Relaxed surfaces of Rh5Tl2O10 (P21/m)

Miller indices refer to the conventional cell with roughly a = 5.3 Å, b = 12.8 Å, c = 8.1 Å, beta = 109.1°. A slab's termination, or an adsorbate's site, needn't be the most stable one. Unless it was free, the lattice is the bulk crystal's, which may come from another functional.

A (010) slab (40 O, 20 Rh and 8 Tl atoms), relaxed in r2SCAN:
68
Lattice="8.0905 0 0 -3.4687 9.9851 0 0 0 27.2069" pbc="T T F"
Tl 7.511 1.606 7.514
Tl 1.14 6.035 7.492
O 6.38 0.353 9.388
O 1.134 1.345 9.406
O 6.939 3.306 9.407
O 1.708 4.358 9.419
O 4.655 5.336 9.434
O -0.536 6.316 9.436
O 2.29 7.274 9.398
O -0.005 9.324 9.433
O 4.056 2.319 9.466
O 5.195 8.331 9.47
Rh 3.48 4.007 10.344
Rh 1.729 8.979 10.341
Rh 0.001 0.002 10.417
Rh 2.889 0.995 10.383
Rh 5.774 1.992 10.411
Rh 0.574 3.004 10.419
Rh -1.727 4.99 10.392
Rh 4.048 6.98 10.375
Rh -1.151 8.002 10.379
Rh 1.161 5.99 10.499
O 4.619 0.641 11.342
O 2.324 2.683 11.337
O -2.314 6.663 11.344
O -0.581 1.676 11.388
O 5.193 3.667 11.371
O -0.015 4.641 11.41
O 2.918 5.649 11.391
O 0.581 7.696 11.376
O 3.46 8.646 11.365
O -1.738 9.642 11.378
Tl -1 3.299 13.621
Tl 3.25 4.02 13.608
Tl -2.734 8.291 13.586
Tl 1.515 9.013 13.599
O 4.652 0.657 15.816
O 2.316 2.703 15.831
O 5.194 3.653 15.842
O -0.004 4.649 15.829
O -2.315 6.669 15.819
O 3.459 8.659 15.836
O -1.75 9.634 15.796
O -0.579 1.671 15.863
O 2.884 5.633 15.865
O 0.59 7.676 15.87
Rh 2.896 0.997 16.708
Rh 5.782 1.987 16.832
Rh 0.584 3.009 16.828
Rh -1.734 4.994 16.79
Rh 1.154 5.987 16.824
Rh 4.04 6.984 16.796
Rh -1.16 7.996 16.788
Rh -3.462 9.982 16.815
Rh 3.464 3.987 16.866
Rh 1.745 9 16.863
O 6.93 3.338 17.737
O 2.321 7.311 17.741
O 6.389 0.344 17.773
O 1.198 1.323 17.771
O 4.024 2.282 17.808
O 1.729 4.331 17.774
O 4.646 5.345 17.819
O -0.601 6.338 17.801
O 5.205 8.298 17.8
O -0.026 9.35 17.788
Tl 2.875 1.043 19.715
Tl 5.777 6.598 19.693

A (010) slab (20 O, 10 Rh and 4 Tl atoms), relaxed in r2SCAN with the first 12 atoms held:
34
Lattice="5.2852 0 0 -2.6303 7.6425 0 0 0 25.0065" pbc="T T F"
Rh 2.642 4.589 10.347
Rh 0 0 10.402
Rh 2.635 1.529 10.398
Rh 0.019 6.114 10.405
Rh 0.013 3.054 10.457
O 3.514 0.006 11.374
O 0.898 1.499 11.403
O 3.5 3.071 11.352
O 0.907 4.595 11.385
O -1.754 6.104 11.369
Tl 1.835 0.13 13.603
Tl 2.558 4.38 13.603
Tl 0.096 3.247 7.524
Tl 0.81 7.533 7.555
O 4.407 1.532 9.359
O 1.746 3.05 9.377
O -0.842 4.573 9.394
O 1.755 6.146 9.361
O -0.856 7.637 9.385
O 3.52 0.017 15.826
O 0.904 1.534 15.815
O 0.914 4.603 15.838
O -1.738 6.124 15.825
O 3.532 3.082 15.855
Rh 0.006 0.016 16.81
Rh 2.651 1.547 16.823
Rh 0.03 3.071 16.807
Rh 0.029 6.129 16.819
Rh 2.661 4.605 16.861
O 1.768 0.011 17.721
O 4.423 1.549 17.715
O -0.842 4.596 17.726
O 1.777 3.068 17.755
O 1.779 6.15 17.751
